Relaxed structures from a DFT study of a free-standing (100) film of 8 cation layers cut from anatase (I41/amd) TiO2; 2×1 cell, with 4 × (O replaced by NH) on each face per 72 Å² cell

They can include metastable forms, forms that only their symmetry keeps from distorting, and reference structures, such as a clean host or a free molecule. Many lattices were held, and may come from another functional. Learned potentials proposed many of the starting structures, and made any amorphous part.

A film (8 H, 8 N, 56 O and 32 Ti atoms), relaxed in r2SCAN+rVV10:
104
Lattice="7.5494 0 0 0 9.5298 0 0 0 28.6" pbc="T T F"
H 1.182 4.777 6.979
H 2.966 7.212 7.04
H 4.629 7.169 7.042
H 2.835 4.653 7.066
O 5.672 0.377 7.378
O 0.016 2.057 7.403
N 1.903 0.325 7.543
O 3.771 2.041 7.484
N 1.956 4.317 7.453
N 3.807 7.582 7.476
O 5.628 4.264 7.584
O 0 7.656 7.646
Ti 5.677 2.428 7.742
Ti 3.763 0.08 7.844
Ti 1.848 2.25 7.815
Ti 7.542 9.489 7.791
Ti 5.674 4.655 9.387
O 0.02 5.165 9.424
Ti 7.539 7.159 9.423
N 5.704 2.686 9.528
O 3.772 5.153 9.499
O 1.904 6.747 9.506
O 5.659 6.77 9.487
O 1.847 2.737 9.568
Ti 1.878 4.782 9.587
Ti 3.823 7.103 9.609
O 3.834 9.152 9.594
O 7.488 9.208 9.576
Ti 5.67 2.393 11.402
O 1.888 4.342 11.434
O 5.669 4.354 11.427
O 0.014 7.555 11.425
Ti 3.787 0.017 11.549
O 1.888 0.382 11.452
O 5.664 0.378 11.521
O 0.007 1.97 11.519
O 3.771 1.968 11.476
Ti 1.878 2.355 11.53
O 3.771 7.542 11.458
Ti 7.54 9.519 11.519
Ti 5.665 4.731 13.27
O 0.005 5.15 13.314
O 3.778 5.15 13.339
O 5.665 6.737 13.32
Ti 0.003 7.117 13.278
O 1.907 2.759 13.36
O 5.65 2.784 13.375
Ti 1.894 4.738 13.379
O 1.893 6.729 13.356
Ti 3.782 7.127 13.35
O 0.026 9.115 13.361
O 3.754 9.119 13.376
O 5.667 0.396 15.238
Ti 5.668 2.386 15.215
O 1.875 4.341 15.22
O 5.681 4.366 15.235
O 3.802 7.539 15.234
O 7.529 7.535 15.22
Ti 0.006 9.527 15.244
Ti 3.777 0.007 15.316
O 1.889 0.388 15.273
O 0.003 1.974 15.257
O 3.779 1.975 15.282
Ti 1.89 2.394 15.326
Ti 0.012 7.111 17.048
Ti 5.653 4.771 17.064
O 3.781 5.158 17.074
O 7.545 5.159 17.117
O 1.889 6.75 17.077
O 5.662 6.746 17.146
Ti 3.766 7.138 17.078
O 7.545 9.117 17.136
O 1.894 2.773 17.168
O 5.662 2.787 17.162
Ti 1.895 4.735 17.191
O 3.788 9.103 17.169
Ti 0.047 0.032 18.983
Ti 5.652 2.352 19.01
O 5.622 4.397 19.026
O 0.058 7.512 19.003
O 3.712 7.457 19.02
O 1.883 0.366 19.103
O 5.678 0.388 19.086
O 7.545 1.982 19.1
N 1.928 4.447 19.066
O 3.794 1.972 19.174
Ti 1.898 2.48 19.211
Ti 3.762 9.508 19.169
Ti 5.622 4.89 20.778
Ti 7.537 7.061 20.754
Ti 3.766 7.181 20.805
Ti 1.902 4.712 20.851
O 3.773 9.014 20.946
O 1.852 2.876 21.014
N 5.73 2.825 21.144
O 7.545 5.1 21.109
N 5.677 6.816 21.054
N 0.032 9.09 21.118
O 3.789 5.083 21.189
O 1.896 6.763 21.219
H 6.609 2.493 21.534
H 0.855 9.506 21.549
H 4.956 2.369 21.621
H 6.741 9.464 21.551

A film (8 H, 8 N, 56 O and 32 Ti atoms), relaxed in r2SCAN+rVV10:
104
Lattice="7.5494 0 0 0 9.5298 0 0 0 28.7" pbc="T T F"
H 1.181 4.785 7.019
H 2.834 4.66 7.107
H 2.959 7.221 7.08
H 4.622 7.175 7.078
O 5.669 0.387 7.414
O 0.012 2.067 7.444
O 3.768 2.051 7.526
N 1.954 4.326 7.495
N 3.801 7.591 7.513
N 1.9 0.335 7.58
O 5.624 4.274 7.623
O 7.548 7.665 7.684
Ti 5.675 2.438 7.782
Ti 7.539 9.498 7.827
Ti 3.76 0.09 7.881
Ti 1.845 2.261 7.857
Ti 5.67 4.666 9.426
O 0.017 5.175 9.464
O 3.769 5.164 9.539
O 1.901 6.758 9.545
O 5.656 6.781 9.524
Ti 7.536 7.168 9.46
O 1.844 2.748 9.609
N 5.702 2.698 9.568
Ti 1.875 4.794 9.63
Ti 3.821 7.115 9.645
O 3.831 9.164 9.631
O 7.485 9.218 9.613
Ti 5.666 2.408 11.441
O 1.885 0.396 11.489
O 3.768 1.983 11.518
O 1.884 4.354 11.476
O 5.665 4.368 11.469
O 0.011 7.568 11.46
O 3.767 7.554 11.494
Ti 3.784 0.031 11.59
Ti 7.537 0.007 11.553
O 5.661 0.393 11.556
O 0.004 1.984 11.559
Ti 1.876 2.371 11.571
Ti 5.66 4.744 13.313
Ti 0 7.127 13.306
O 1.902 2.771 13.402
O 5.649 2.795 13.414
Ti 1.89 4.749 13.428
O 0.001 5.161 13.357
O 3.774 5.162 13.38
O 1.89 6.74 13.391
O 5.661 6.748 13.354
Ti 3.778 7.141 13.383
O 0.022 9.127 13.396
O 3.754 9.13 13.413
O 7.524 7.544 15.249
Ti 0.006 0.013 15.277
O 1.887 0.399 15.306
O 5.665 0.406 15.281
O 0.001 1.986 15.301
O 3.776 1.985 15.322
Ti 5.663 2.395 15.25
O 1.873 4.35 15.266
O 5.671 4.375 15.277
O 3.798 7.548 15.269
Ti 3.773 0.015 15.367
Ti 1.89 2.408 15.368
Ti 5.642 4.777 17.109
O 3.775 5.16 17.125
O 1.885 6.75 17.113
Ti 0.011 7.106 17.061
Ti 3.758 7.142 17.108
O 1.899 2.777 17.217
O 5.654 2.788 17.197
O 7.539 5.16 17.155
O 5.657 6.749 17.179
O 0.007 9.118 17.17
O 3.773 9.104 17.209
Ti 1.889 4.731 17.257
Ti 0.054 0.046 19.007
Ti 5.638 2.351 19.034
O 0.057 7.498 19.026
O 5.674 0.392 19.096
O 7.546 1.979 19.12
O 5.614 4.392 19.069
N 1.908 4.451 19.128
O 3.714 7.455 19.056
O 1.88 0.353 19.191
O 3.789 1.975 19.236
Ti 3.773 9.502 19.246
Ti 1.891 2.491 19.265
Ti 5.569 4.848 20.833
Ti 0.039 7.066 20.761
Ti 3.744 7.127 20.828
Ti 1.912 4.708 20.934
O 5.693 6.844 21.016
O 3.849 8.999 20.997
O 1.82 2.876 21.07
N 7.486 9.079 21.149
N 5.769 2.821 21.173
O 7.54 5.187 21.25
O 1.866 6.883 21.176
N 3.8 5.154 21.276
H 6.676 2.521 21.524
H 6.597 9.408 21.52
H 0.704 0.002 21.638
H 5.029 2.344 21.681

A film (8 H, 8 N, 56 O and 32 Ti atoms), relaxed in r2SCAN+rVV10:
104
Lattice="7.5494 0 0 0 9.5298 0 0 0 28.7" pbc="T T F"
H 3.07 7.139 7.014
H 4.855 4.707 7.088
H 6.517 4.746 7.089
H 4.724 7.266 7.105
O 1.902 0.321 7.447
O 0.007 2.003 7.416
O 5.656 0.341 7.521
N 5.695 4.331 7.52
N 3.843 7.594 7.495
N 3.79 2.057 7.589
O 7.514 7.645 7.619
O 1.885 4.255 7.699
Ti 1.873 2.427 7.837
Ti 0.013 9.483 7.781
Ti 3.732 0.135 7.862
Ti 5.647 2.301 7.879
Ti 0.011 7.251 9.419
Ti 1.874 4.737 9.487
O 7.545 5.137 9.537
O 1.907 6.742 9.461
O 5.657 6.754 9.537
O 1.821 2.695 9.618
O 5.721 2.753 9.634
O 3.79 5.159 9.553
Ti 3.76 7.118 9.613
N 0.036 9.218 9.566
O 3.739 9.166 9.614
Ti 5.711 4.806 9.657
Ti 0.015 9.515 11.44
O 5.658 0.404 11.52
O 3.777 1.99 11.497
O 1.9 4.338 11.475
O 5.658 4.359 11.502
O 0.016 7.544 11.461
O 3.768 7.555 11.475
Ti 3.757 0.03 11.571
O 1.896 0.399 11.556
O 0 1.993 11.561
Ti 1.879 2.405 11.586
Ti 5.68 2.352 11.571
Ti 0.011 7.161 13.292
O 1.912 2.766 13.411
O 5.643 2.779 13.415
Ti 1.89 4.75 13.386
Ti 5.671 4.784 13.398
O 0.003 5.16 13.367
O 3.779 5.17 13.394
O 1.894 6.748 13.378
O 5.663 6.746 13.36
Ti 3.771 7.151 13.369
O 3.786 9.127 13.406
O 7.545 9.113 13.406
Ti 0.018 9.526 15.239
O 1.891 0.39 15.295
O 5.666 0.403 15.302
O 0.003 1.981 15.297
O 3.778 1.98 15.327
Ti 5.667 2.361 15.3
O 1.874 4.344 15.264
O 5.676 4.362 15.281
O 3.793 7.544 15.267
O 7.533 7.53 15.26
Ti 3.764 0.008 15.36
Ti 1.889 2.421 15.373
Ti 5.646 4.789 17.134
O 3.779 5.158 17.121
O 1.888 6.748 17.121
Ti 0.015 7.116 17.065
Ti 3.755 7.146 17.106
O 1.899 2.772 17.222
O 5.657 2.784 17.201
Ti 1.889 4.731 17.246
O 7.539 5.158 17.157
O 5.658 6.748 17.185
O 0.013 9.113 17.176
O 3.77 9.1 17.208
Ti 0.057 0.039 19.001
Ti 5.641 2.339 19.049
O 0.058 7.497 19.036
O 5.675 0.391 19.097
O 7.547 1.978 19.124
O 5.617 4.391 19.069
N 1.91 4.451 19.125
O 3.718 7.454 19.059
O 1.883 0.353 19.193
O 3.791 1.976 19.24
Ti 3.769 9.5 19.246
Ti 1.89 2.493 19.266
Ti 5.57 4.854 20.836
Ti 0.042 7.072 20.771
Ti 3.745 7.13 20.831
Ti 1.911 4.71 20.93
O 5.693 6.846 21.022
O 3.848 9.001 20.998
O 1.82 2.88 21.072
N 5.771 2.823 21.174
O 1.869 6.885 21.181
N 7.488 9.082 21.156
N 3.802 5.153 21.276
O 7.541 5.19 21.252
H 6.678 2.526 21.528
H 6.6 9.414 21.525
H 0.707 0.01 21.641
H 5.03 2.35 21.686

A film (8 H, 8 N, 56 O and 32 Ti atoms), relaxed in r2SCAN+rVV10:
104
Lattice="7.5494 0 0 0 9.5298 0 0 0 28.7" pbc="T T F"
H 2.57 4.765 7.013
H 0.716 7.182 7.017
H 0.922 4.629 7.118
H 6.604 7.208 7.129
O 5.656 0.409 7.436
O 3.784 2.083 7.528
N 1.807 4.313 7.51
N 7.472 7.583 7.508
N 1.877 0.336 7.55
O 7.54 2.048 7.61
O 5.714 4.224 7.7
O 3.813 7.669 7.67
Ti 3.788 9.478 7.837
Ti 0.035 0.073 7.882
Ti 1.935 2.26 7.9
Ti 5.652 2.41 7.882
Ti 5.652 4.755 9.489
O 3.775 5.105 9.486
O 5.66 6.686 9.523
N 1.877 6.766 9.541
Ti 3.765 7.153 9.464
O 1.926 2.674 9.641
O 5.623 2.655 9.647
Ti 1.898 4.87 9.617
O 7.541 5.104 9.597
Ti 0.038 7.091 9.64
O 3.841 9.207 9.624
O 7.496 9.162 9.636
O 1.887 0.371 11.513
O 0 1.969 11.533
O 1.906 4.329 11.499
O 5.64 4.324 11.483
O 3.803 7.554 11.486
O 7.511 7.554 11.516
Ti 7.543 0 11.57
O 5.662 0.382 11.581
O 3.773 1.965 11.579
Ti 1.897 2.359 11.556
Ti 5.652 2.363 11.601
Ti 3.776 9.499 11.576
Ti 5.656 4.753 13.33
Ti 3.775 7.146 13.339
O 1.873 2.769 13.422
O 5.675 2.775 13.428
Ti 1.891 4.752 13.372
O 3.774 5.154 13.386
O 7.548 5.158 13.366
O 1.887 6.734 13.371
O 5.66 6.736 13.407
Ti 7.548 7.127 13.39
O 0.021 9.127 13.421
O 3.754 9.119 13.42
Ti 7.548 0.011 15.311
O 1.887 0.405 15.328
O 5.659 0.402 15.291
O 3.774 1.984 15.313
O 7.548 1.98 15.334
Ti 1.892 2.385 15.328
O 1.873 4.369 15.277
O 5.674 4.363 15.27
O 0.021 7.541 15.279
O 3.755 7.548 15.28
Ti 5.656 2.385 15.369
Ti 3.774 9.521 15.359
Ti 1.896 4.783 17.142
Ti 5.651 4.777 17.097
O 3.773 5.176 17.119
O 5.662 6.758 17.121
Ti 7.544 7.14 17.132
Ti 3.777 7.172 17.125
O 1.906 2.812 17.2
O 5.639 2.817 17.216
O 0 5.171 17.164
O 1.887 6.77 17.188
O 3.803 9.116 17.212
O 7.511 9.116 17.184
Ti 0.038 0.053 19.059
O 7.541 2.04 19.103
Ti 1.898 2.274 19.082
O 1.925 4.469 19.056
O 5.624 4.488 19.051
O 3.842 7.466 19.077
O 7.496 7.511 19.065
N 1.877 0.377 19.157
O 5.66 0.458 19.174
O 3.775 2.039 19.214
Ti 5.652 2.389 19.21
Ti 3.765 9.52 19.235
Ti 5.652 4.735 20.816
Ti 1.935 4.886 20.798
Ti 0.035 7.073 20.819
Ti 3.788 7.197 20.864
O 5.713 2.921 20.999
O 3.813 9.007 21.028
O 7.54 5.097 21.088
N 1.808 2.833 21.189
O 3.784 5.062 21.168
N 1.877 6.81 21.151
N 7.472 9.094 21.19
O 5.656 6.736 21.266
H 0.923 2.519 21.582
H 6.605 9.469 21.569
H 2.572 2.382 21.687
H 0.716 9.495 21.681

A film (8 H, 8 N, 56 O and 32 Ti atoms), relaxed in r2SCAN+rVV10:
104
Lattice="7.5494 0 0 0 9.5298 0 0 0 28.7" pbc="T T F"
H 1.17 4.715 7.021
H 6.863 7.132 7.017
H 2.83 4.688 7.136
H 0.962 7.269 7.126
O 3.776 1.961 7.445
O 5.648 0.286 7.532
N 1.962 4.316 7.515
N 0.076 7.586 7.515
O 1.893 0.321 7.616
N 0.006 2.034 7.557
O 5.617 4.232 7.676
O 3.717 7.675 7.71
Ti 5.644 2.423 7.844
Ti 7.497 0.111 7.902
Ti 1.848 2.297 7.892
Ti 3.781 9.489 7.889
Ti 5.666 4.748 9.469
N 0.005 5.135 9.544
O 3.77 5.217 9.531
O 5.656 6.796 9.494
Ti 3.778 7.147 9.501
O 1.935 2.738 9.643
O 5.592 2.695 9.631
Ti 1.844 4.81 9.645
O 1.889 6.798 9.607
Ti 7.532 7.03 9.622
O 7.504 9.226 9.645
O 3.811 9.247 9.654
O 1.883 0.403 11.534
O 7.545 2.001 11.522
O 1.92 4.348 11.521
O 5.627 4.349 11.491
O 3.792 7.58 11.496
O 7.524 7.574 11.505
Ti 3.78 0.005 11.61
Ti 7.536 0.018 11.553
O 5.659 0.408 11.587
O 3.77 1.99 11.589
Ti 1.891 2.372 11.582
Ti 5.654 2.403 11.588
Ti 5.654 4.759 13.341
O 1.864 2.779 13.432
O 5.676 2.791 13.429
Ti 1.885 4.777 13.392
O 3.771 5.171 13.412
O 7.543 5.173 13.372
O 1.883 6.748 13.377
O 5.656 6.754 13.399
Ti 7.54 7.148 13.373
Ti 3.774 7.158 13.353
O 0.018 9.137 13.423
O 3.751 9.134 13.438
Ti 7.538 0.005 15.31
O 5.658 0.407 15.294
O 3.772 1.987 15.317
O 7.545 1.981 15.337
Ti 1.887 2.372 15.332
O 1.863 4.376 15.282
O 5.672 4.368 15.286
O 0.006 7.544 15.282
O 3.754 7.555 15.29
O 1.884 0.404 15.353
Ti 5.658 2.397 15.381
Ti 3.78 9.526 15.382
Ti 1.886 4.794 17.128
Ti 5.645 4.757 17.124
O 3.766 5.173 17.131
O 5.653 6.751 17.138
Ti 7.526 7.142 17.136
Ti 3.776 7.166 17.137
O 1.906 2.818 17.197
O 5.64 2.81 17.227
O 7.54 5.168 17.183
O 1.877 6.77 17.18
O 3.831 9.114 17.228
O 7.486 9.114 17.191
Ti 0.027 0.045 19.063
N 1.879 0.375 19.105
O 7.542 2.036 19.116
Ti 1.901 2.256 19.058
O 1.924 4.478 19.057
O 5.611 4.472 19.079
O 3.802 7.459 19.088
O 7.487 7.508 19.072
O 3.778 2.031 19.229
Ti 3.757 9.519 19.249
O 5.667 0.443 19.256
Ti 5.659 2.393 19.277
Ti 1.914 4.843 20.784
Ti 5.632 4.772 20.847
Ti 7.445 7.069 20.833
Ti 3.806 7.194 20.879
O 5.725 2.921 21.037
O 3.719 9.002 21.042
O 0.022 5.087 21.084
N 1.824 2.822 21.177
O 3.751 5.049 21.175
O 1.89 6.746 21.211
N 0.075 9.081 21.202
N 5.66 6.782 21.254
H 0.946 2.499 21.578
H 0.963 9.393 21.588
H 6.855 0.01 21.683
H 2.6 2.385 21.668

A film (8 H, 8 N, 56 O and 32 Ti atoms), relaxed in r2SCAN+rVV10:
104
Lattice="7.5494 0 0 0 9.5298 0 0 0 28.7" pbc="T T F"
H 4.967 4.774 7.024
H 0.716 7.154 7.038
H 6.625 4.628 7.118
H 6.611 7.265 7.127
O 1.864 0.285 7.533
O 0.003 1.981 7.493
N 3.773 2.016 7.451
N 5.738 4.316 7.504
N 7.488 7.588 7.529
O 5.684 0.322 7.627
O 1.833 4.239 7.664
O 3.836 7.686 7.669
Ti 1.92 2.431 7.821
Ti 3.745 0.006 7.861
Ti 0.027 0.079 7.925
Ti 5.56 2.303 7.875
Ti 3.774 7.157 9.429
Ti 1.87 4.755 9.459
O 3.781 5.207 9.452
O 1.892 6.795 9.481
O 1.915 2.691 9.613
O 5.602 2.741 9.634
Ti 5.691 4.806 9.639
N 7.541 5.139 9.602
O 5.656 6.799 9.584
Ti 0.014 7.021 9.649
O 3.726 9.234 9.629
O 0.036 9.241 9.651
O 5.654 0.398 11.534
O 7.541 2 11.524
O 1.943 4.342 11.476
O 5.598 4.347 11.514
O 0.008 7.579 11.511
O 3.761 7.57 11.48
Ti 0.001 0.023 11.582
O 1.88 0.402 11.572
O 3.765 1.981 11.565
Ti 1.89 2.396 11.553
Ti 5.639 2.369 11.583
Ti 3.758 9.515 11.585
Ti 1.891 4.763 13.326
Ti 3.771 7.154 13.328
O 1.867 2.78 13.41
O 5.667 2.776 13.425
Ti 5.649 4.753 13.387
O 3.771 5.164 13.412
O 7.542 5.162 13.351
O 1.883 6.74 13.371
O 5.656 6.744 13.389
Ti 7.544 7.13 13.378
O 3.776 9.126 13.423
O 7.535 9.133 13.427
Ti 7.543 0.001 15.317
O 1.883 0.396 15.33
O 5.655 0.402 15.305
O 3.767 1.981 15.306
O 7.546 1.974 15.327
Ti 1.887 2.381 15.312
O 1.858 4.369 15.263
O 5.678 4.359 15.283
O 0.009 7.535 15.278
O 3.75 7.548 15.28
Ti 5.653 2.374 15.375
Ti 3.772 9.514 15.368
Ti 5.642 4.749 17.132
Ti 1.886 4.784 17.098
O 3.767 5.165 17.117
O 5.652 6.744 17.131
Ti 7.526 7.129 17.134
Ti 3.774 7.16 17.124
O 1.905 2.812 17.182
O 5.637 2.803 17.222
O 7.537 5.16 17.176
O 1.876 6.761 17.172
O 3.823 9.107 17.217
O 7.49 9.107 17.188
Ti 1.901 2.257 19.045
O 1.923 4.472 19.042
Ti 0.029 0.043 19.06
N 1.878 0.374 19.096
O 7.541 2.034 19.109
O 5.609 4.469 19.073
O 3.802 7.455 19.078
O 7.485 7.503 19.067
O 5.665 0.439 19.247
O 3.777 2.028 19.218
Ti 3.755 9.513 19.236
Ti 5.657 2.386 19.271
Ti 1.912 4.84 20.767
Ti 5.629 4.769 20.843
Ti 7.444 7.064 20.827
Ti 3.803 7.191 20.868
O 5.722 2.917 21.031
O 3.716 8.999 21.03
O 0.02 5.084 21.073
N 1.825 2.82 21.165
O 3.749 5.046 21.163
O 1.889 6.743 21.199
N 5.659 6.777 21.249
N 0.076 9.079 21.195
H 0.948 2.497 21.568
H 0.964 9.39 21.581
H 6.856 0.009 21.676
H 2.603 2.386 21.656
